Relaxed structures from a DFT study of cyclo[CH(O)CHCHCHCH] adsorbed on Rh(111)

They can include metastable forms and reference structures, such as a clean host or a free molecule. Learned potentials proposed many of the starting structures, and made any amorphous part.

A slab (C5H5ORh64), relaxed in rev-vdW-DF2 with the first 32 atoms held:
75
Lattice="10.7803 0 0 -5.3901 9.336 0 0 0 22.5" pbc="T T F"
Rh 0 1.556 6
Rh 2.695 1.556 6
Rh 5.39 1.556 6
Rh 8.085 1.556 6
Rh -1.347 3.89 6
Rh 1.347 3.89 6
Rh 4.043 3.89 6
Rh 6.738 3.89 6
Rh -2.695 6.224 6
Rh 0 6.224 6
Rh 2.695 6.224 6
Rh 5.39 6.224 6
Rh -4.043 8.558 6
Rh -1.348 8.558 6
Rh 1.348 8.558 6
Rh 4.043 8.558 6
Rh 1.347 0.778 8.2
Rh 4.043 0.778 8.2
Rh 6.738 0.778 8.2
Rh 9.433 0.778 8.2
Rh 0 3.112 8.2
Rh 2.695 3.112 8.2
Rh 5.39 3.112 8.2
Rh 8.085 3.112 8.2
Rh -1.347 5.446 8.2
Rh 1.347 5.446 8.2
Rh 4.043 5.446 8.2
Rh 6.738 5.446 8.2
Rh -2.695 7.78 8.2
Rh 0 7.78 8.2
Rh 2.695 7.78 8.2
Rh 5.39 7.78 8.2
Rh 2.689 0.005 10.366
Rh 5.376 0.008 10.364
Rh 8.076 0.002 10.358
Rh 1.348 2.341 10.363
Rh 6.729 2.341 10.356
Rh 9.422 2.343 10.36
Rh 4.042 2.361 10.387
Rh -0.004 4.671 10.369
Rh 2.713 4.662 10.386
Rh 5.388 4.672 10.381
Rh 8.071 4.683 10.397
Rh -1.37 6.995 10.39
Rh 1.343 6.996 10.363
Rh 4.04 6.999 10.356
Rh 6.737 6.992 10.4
Rh 5.388 9.332 10.36
Rh 5.38 1.525 12.517
Rh 8.081 1.543 12.52
Rh -0.008 1.562 12.523
Rh 2.68 1.569 12.53
Rh -1.33 3.873 12.53
Rh 1.341 3.886 12.532
Rh -0.01 6.225 12.531
Rh 2.649 6.248 12.515
Rh -4.058 8.597 12.532
Rh -1.361 8.562 12.527
Rh 1.328 8.559 12.525
Rh 4.016 8.581 12.519
Rh 6.752 3.853 12.566
Rh -2.738 6.213 12.63
Rh 5.343 6.268 12.563
Rh 4.065 3.911 12.738
C 6.48 3.932 14.643
C 5.258 5.994 14.639
O -3.015 6.088 14.58
C 5.04 3.636 14.726
C 4.305 4.872 14.728
C 6.633 5.416 15.044
H 4.653 2.701 15.137
H 7.173 3.22 15.108
H 3.303 4.978 15.149
H 4.966 6.944 15.103
H 6.701 5.457 16.16

A slab (C5H5ORh64), relaxed in rev-vdW-DF2 with the first 32 atoms held:
75
Lattice="10.7803 0 0 -5.3901 9.336 0 0 0 22.5" pbc="T T F"
Rh 0 1.556 6
Rh 2.695 1.556 6
Rh 5.39 1.556 6
Rh 8.085 1.556 6
Rh -1.347 3.89 6
Rh 1.347 3.89 6
Rh 4.043 3.89 6
Rh 6.738 3.89 6
Rh -2.695 6.224 6
Rh 0 6.224 6
Rh 2.695 6.224 6
Rh 5.39 6.224 6
Rh -4.043 8.558 6
Rh -1.348 8.558 6
Rh 1.348 8.558 6
Rh 4.043 8.558 6
Rh 1.347 0.778 8.2
Rh 4.043 0.778 8.2
Rh 6.738 0.778 8.2
Rh 9.433 0.778 8.2
Rh 0 3.112 8.2
Rh 2.695 3.112 8.2
Rh 5.39 3.112 8.2
Rh 8.085 3.112 8.2
Rh -1.347 5.446 8.2
Rh 1.347 5.446 8.2
Rh 4.043 5.446 8.2
Rh 6.738 5.446 8.2
Rh -2.695 7.78 8.2
Rh 0 7.78 8.2
Rh 2.695 7.78 8.2
Rh 5.39 7.78 8.2
Rh -0.001 0.022 10.372
Rh 2.692 -0.001 10.359
Rh 5.387 0 10.36
Rh 8.085 0.01 10.364
Rh -1.338 2.337 10.378
Rh 1.337 2.336 10.361
Rh 4.034 2.341 10.358
Rh 6.739 2.341 10.36
Rh -2.683 4.66 10.384
Rh -0.005 4.655 10.407
Rh 2.679 4.669 10.371
Rh 5.385 4.676 10.36
Rh -4.038 7.006 10.364
Rh -1.331 6.983 10.393
Rh 1.328 6.991 10.38
Rh 4.028 7.007 10.371
Rh 2.71 1.549 12.518
Rh 8.053 1.55 12.522
Rh 5.379 1.562 12.523
Rh 4.045 3.897 12.522
Rh 6.691 3.905 12.521
Rh 2.702 6.243 12.537
Rh 5.379 6.24 12.528
Rh -2.738 6.256 12.525
Rh -4.054 8.574 12.526
Rh -1.361 8.58 12.524
Rh 1.347 8.584 12.521
Rh 4.043 8.571 12.525
Rh 0.009 1.582 12.631
Rh 1.376 3.868 12.579
Rh -0.001 6.252 12.594
Rh -1.427 3.915 12.687
O 0.422 6.09 14.518
C 0.1 2.441 14.62
C 0.977 3.637 14.629
C -1.284 2.927 14.689
C -1.304 4.347 14.786
H 8.657 2.277 14.954
H 0.389 1.521 15.146
H 1.952 3.539 15.124
C 0.108 4.84 15.076
H -2.164 4.907 15.162
H 0.222 4.966 16.18

A slab (C5H5ORh64), relaxed in rev-vdW-DF2 with the first 32 atoms held:
75
Lattice="10.7803 0 0 -5.3901 9.336 0 0 0 22.5" pbc="T T F"
Rh 0 1.556 6
Rh 2.695 1.556 6
Rh 5.39 1.556 6
Rh 8.085 1.556 6
Rh -1.347 3.89 6
Rh 1.347 3.89 6
Rh 4.043 3.89 6
Rh 6.738 3.89 6
Rh -2.695 6.224 6
Rh 0 6.224 6
Rh 2.695 6.224 6
Rh 5.39 6.224 6
Rh -4.043 8.558 6
Rh -1.348 8.558 6
Rh 1.348 8.558 6
Rh 4.043 8.558 6
Rh 1.347 0.778 8.2
Rh 4.043 0.778 8.2
Rh 6.738 0.778 8.2
Rh 9.433 0.778 8.2
Rh 0 3.112 8.2
Rh 2.695 3.112 8.2
Rh 5.39 3.112 8.2
Rh 8.085 3.112 8.2
Rh -1.347 5.446 8.2
Rh 1.347 5.446 8.2
Rh 4.043 5.446 8.2
Rh 6.738 5.446 8.2
Rh -2.695 7.78 8.2
Rh 0 7.78 8.2
Rh 2.695 7.78 8.2
Rh 5.39 7.78 8.2
Rh 0.003 0.002 10.357
Rh 2.702 0.012 10.407
Rh 5.366 0.008 10.396
Rh 8.071 0.002 10.365
Rh 1.351 2.332 10.366
Rh 4.032 2.333 10.388
Rh 6.726 2.335 10.36
Rh 9.428 2.339 10.356
Rh 0.008 4.671 10.367
Rh 2.703 4.656 10.375
Rh 5.374 4.657 10.376
Rh 8.075 4.674 10.359
Rh -4.046 7.008 10.363
Rh -1.351 7.021 10.382
Rh 1.344 7.007 10.369
Rh 4.036 6.999 10.362
Rh -0.042 1.56 12.515
Rh 8.089 1.564 12.523
Rh -1.362 3.902 12.524
Rh 1.304 3.912 12.523
Rh 6.762 3.908 12.516
Rh -2.705 6.228 12.526
Rh -0.001 6.219 12.522
Rh 2.697 6.233 12.529
Rh 5.377 6.229 12.527
Rh -4.076 8.541 12.527
Rh 1.367 8.562 12.538
Rh 4.039 8.56 12.523
Rh 5.417 1.581 12.585
Rh 4.072 3.889 12.638
Rh -1.331 8.569 12.601
Rh 2.627 1.56 12.663
O -1.022 8.732 14.546
C 5.002 1.84 14.633
C 4.157 3.06 14.626
C 2.76 2.613 14.667
C 2.699 1.193 14.768
H 1.933 3.285 14.92
H 1.82 0.659 15.139
C 4.093 0.662 15.08
H 5.974 1.913 15.138
H 4.462 3.966 15.166
H 4.193 0.55 16.187

A slab (C5H5ORh64), relaxed in rev-vdW-DF2 with the first 32 atoms held:
75
Lattice="10.7803 0 0 -5.3901 9.336 0 0 0 22.5" pbc="T T F"
Rh 0 1.556 6
Rh 2.695 1.556 6
Rh 5.39 1.556 6
Rh 8.085 1.556 6
Rh -1.347 3.89 6
Rh 1.347 3.89 6
Rh 4.043 3.89 6
Rh 6.738 3.89 6
Rh -2.695 6.224 6
Rh 0 6.224 6
Rh 2.695 6.224 6
Rh 5.39 6.224 6
Rh -4.043 8.558 6
Rh -1.348 8.558 6
Rh 1.348 8.558 6
Rh 4.043 8.558 6
Rh 1.347 0.778 8.2
Rh 4.043 0.778 8.2
Rh 6.738 0.778 8.2
Rh 9.433 0.778 8.2
Rh 0 3.112 8.2
Rh 2.695 3.112 8.2
Rh 5.39 3.112 8.2
Rh 8.085 3.112 8.2
Rh -1.347 5.446 8.2
Rh 1.347 5.446 8.2
Rh 4.043 5.446 8.2
Rh 6.738 5.446 8.2
Rh -2.695 7.78 8.2
Rh 0 7.78 8.2
Rh 2.695 7.78 8.2
Rh 5.39 7.78 8.2
Rh 1.34 2.338 10.358
Rh 4.038 2.333 10.358
Rh 6.728 2.335 10.36
Rh 9.424 2.342 10.358
Rh -2.692 4.698 10.39
Rh -0.002 4.693 10.389
Rh 2.684 4.674 10.359
Rh 5.386 4.675 10.359
Rh -4.04 7.005 10.358
Rh -1.342 7.011 10.386
Rh 1.332 7.012 10.377
Rh 4.026 7.003 10.364
Rh -5.381 9.33 10.378
Rh -2.691 9.332 10.366
Rh -0.029 9.323 10.404
Rh 2.673 9.332 10.369
Rh -0.017 1.565 12.527
Rh 2.678 1.595 12.522
Rh 5.387 1.6 12.521
Rh 8.078 1.562 12.522
Rh -1.357 3.863 12.522
Rh 1.348 3.866 12.525
Rh 4.043 3.89 12.523
Rh 6.737 3.9 12.524
Rh 2.716 6.211 12.525
Rh 5.355 6.22 12.519
Rh -4.092 8.594 12.533
Rh 4.036 8.566 12.519
Rh -2.719 6.189 12.551
Rh 1.359 8.565 12.598
Rh 0.026 6.17 12.711
Rh -1.339 8.627 12.693
O -2.566 7.516 14.13
C 0.865 8.213 14.629
C 0.835 6.739 14.698
C -0.537 8.66 14.682
C -0.51 6.272 14.793
H 1.709 6.152 14.995
C -1.42 7.464 15.032
H 4.623 0.292 15.139
H -0.774 5.293 15.197
H 1.652 8.768 15.154
H -1.822 7.472 16.065

A slab (C5H5ORh64), relaxed in rev-vdW-DF2 with the first 32 atoms held:
75
Lattice="10.7803 0 0 -5.3901 9.336 0 0 0 22.5" pbc="T T F"
Rh 0 1.556 6
Rh 2.695 1.556 6
Rh 5.39 1.556 6
Rh 8.085 1.556 6
Rh -1.347 3.89 6
Rh 1.347 3.89 6
Rh 4.043 3.89 6
Rh 6.738 3.89 6
Rh -2.695 6.224 6
Rh 0 6.224 6
Rh 2.695 6.224 6
Rh 5.39 6.224 6
Rh -4.043 8.558 6
Rh -1.348 8.558 6
Rh 1.348 8.558 6
Rh 4.043 8.558 6
Rh 1.347 0.778 8.2
Rh 4.043 0.778 8.2
Rh 6.738 0.778 8.2
Rh 9.433 0.778 8.2
Rh 0 3.112 8.2
Rh 2.695 3.112 8.2
Rh 5.39 3.112 8.2
Rh 8.085 3.112 8.2
Rh -1.347 5.446 8.2
Rh 1.347 5.446 8.2
Rh 4.043 5.446 8.2
Rh 6.738 5.446 8.2
Rh -2.695 7.78 8.2
Rh 0 7.78 8.2
Rh 2.695 7.78 8.2
Rh 5.39 7.78 8.2
Rh -0.005 0.008 10.358
Rh 2.69 0.002 10.359
Rh 5.385 0.009 10.357
Rh 8.081 0.022 10.366
Rh 1.339 2.345 10.356
Rh 4.04 2.344 10.356
Rh 6.736 2.344 10.364
Rh 9.424 2.347 10.364
Rh -0.032 4.66 10.399
Rh 2.689 4.675 10.364
Rh 5.411 4.66 10.395
Rh 8.079 4.662 10.414
Rh -4.035 6.989 10.378
Rh -1.366 6.99 10.379
Rh 1.332 7 10.361
Rh 4.048 6.999 10.361
Rh 8.078 1.542 12.512
Rh 0.016 1.56 12.514
Rh 2.688 1.567 12.523
Rh 5.358 1.561 12.51
Rh 1.357 3.895 12.53
Rh 4.014 3.897 12.529
Rh 0.021 6.25 12.524
Rh 2.685 6.237 12.528
Rh 5.348 6.252 12.529
Rh -4.07 8.597 12.517
Rh -1.336 8.59 12.52
Rh 1.345 8.568 12.523
Rh 4.028 8.569 12.52
Rh -2.706 6.308 12.556
Rh -1.335 3.9 12.72
Rh 6.708 3.902 12.715
O -2.722 6.47 14.521
C 7.33 2.971 14.66
C 8.81 2.976 14.666
C -1.514 4.322 14.807
C 6.864 4.315 14.803
H 6.753 2.086 14.937
H 9.39 2.094 14.948
C -2.718 5.213 15.132
H -0.539 4.57 15.234
H 5.887 4.554 15.229
H -2.72 5.397 16.233
